Relaxed surfaces of ZnTi3N2 (P63/mmc)

Miller indices refer to the conventional cell with roughly a = 3.0 Å, c = 18.3 Å. A slab's termination, or an adsorbate's site, needn't be the most stable one. Unless it was free, the lattice is the bulk crystal's, which may come from another functional.

A (10-10) slab with O added as an adsorbate (N32OTi48Zn16), relaxed in r2SCAN with the first 48 atoms held:
97
Lattice="6.0473 0 0 0 17.9776 0 0 0 27.7928" pbc="T T F"
Ti 1.512 2.231 7.238
Ti 4.535 2.231 7.238
Ti 1.512 6.758 7.238
Ti 4.535 6.758 7.238
Zn 0 4.494 7.319
Zn 3.024 4.494 7.319
N 0 1.041 7.817
N 3.024 1.041 7.817
N 0 7.947 7.817
N 3.024 7.947 7.817
Ti 1.512 9.019 8.845
Ti 4.535 9.019 8.845
Ti 1.512 17.947 8.845
Ti 4.535 17.947 8.845
Zn 1.512 4.494 9.367
Zn 4.535 4.494 9.367
Ti 0 2.274 9.585
Ti 3.024 2.274 9.585
Ti 0 6.714 9.585
Ti 3.024 6.714 9.585
N 0 10.336 9.593
N 3.024 10.336 9.593
N 0 16.63 9.593
N 3.024 16.63 9.593
N 1.512 1.156 10.476
N 4.535 1.156 10.476
N 1.512 7.833 10.476
N 4.535 7.833 10.476
Ti 1.512 11.301 10.499
Ti 4.535 11.301 10.499
Ti 1.512 15.665 10.499
Ti 4.535 15.665 10.499
Ti 0 9 11.376
Ti 3.024 9 11.376
Zn 0 13.483 11.444
Zn 3.024 13.483 11.444
Ti 0 17.967 11.376
Ti 3.024 17.967 11.376
Zn 0 4.494 11.488
Zn 3.024 4.494 11.488
Ti 1.512 2.309 12.141
Ti 4.535 2.309 12.141
Ti 1.512 6.68 12.141
Ti 4.535 6.68 12.141
N 1.512 10.257 12.208
N 4.535 10.257 12.208
N 1.512 16.709 12.208
N 4.535 16.709 12.208
N 3.025 1.263 13.085
N 6.046 1.263 13.085
N 3.025 7.727 13.082
N 6.046 7.727 13.082
Ti 3.028 11.308 13.142
Ti 6.043 11.308 13.142
Ti 3.027 15.656 13.134
Ti 6.044 15.656 13.134
Ti 1.512 0 13.912
Zn 1.512 4.494 13.859
Zn 4.535 4.491 13.855
Ti 1.512 8.984 13.913
Ti 4.535 8.993 13.925
Zn 1.512 13.484 13.941
Ti 4.535 17.967 13.923
Zn 4.535 13.482 13.955
Ti 0.001 2.297 14.798
Ti 3.023 2.297 14.798
Ti -0.001 6.686 14.791
Ti 3.024 6.686 14.791
N 3.043 10.181 14.827
N 6.028 10.181 14.827
N 3.036 16.789 14.813
N 6.035 16.789 14.813
N 1.512 1.329 15.696
N 4.535 1.331 15.694
N 1.512 7.648 15.68
N 4.535 7.643 15.699
Ti 1.512 11.235 15.675
Ti 4.535 15.637 15.733
Ti 1.512 15.71 15.669
Ti 4.535 11.31 15.753
Zn 0.18 13.469 16.329
Zn 2.844 13.469 16.329
Ti 3.032 0.005 16.446
Ti 6.039 0.005 16.446
Ti 3.046 8.983 16.452
Ti 6.025 8.983 16.452
N 1.512 10.006 17.365
N 1.512 16.904 17.44
N 4.535 10.035 17.525
N 4.535 16.924 17.489
Ti 0.017 15.743 18.08
Ti 3.006 15.743 18.08
Ti 0.097 11.21 18.175
Ti 2.927 11.21 18.175
Zn 4.535 13.49 18.156
Zn 1.512 13.707 19.012
O 1.512 11.746 19.371
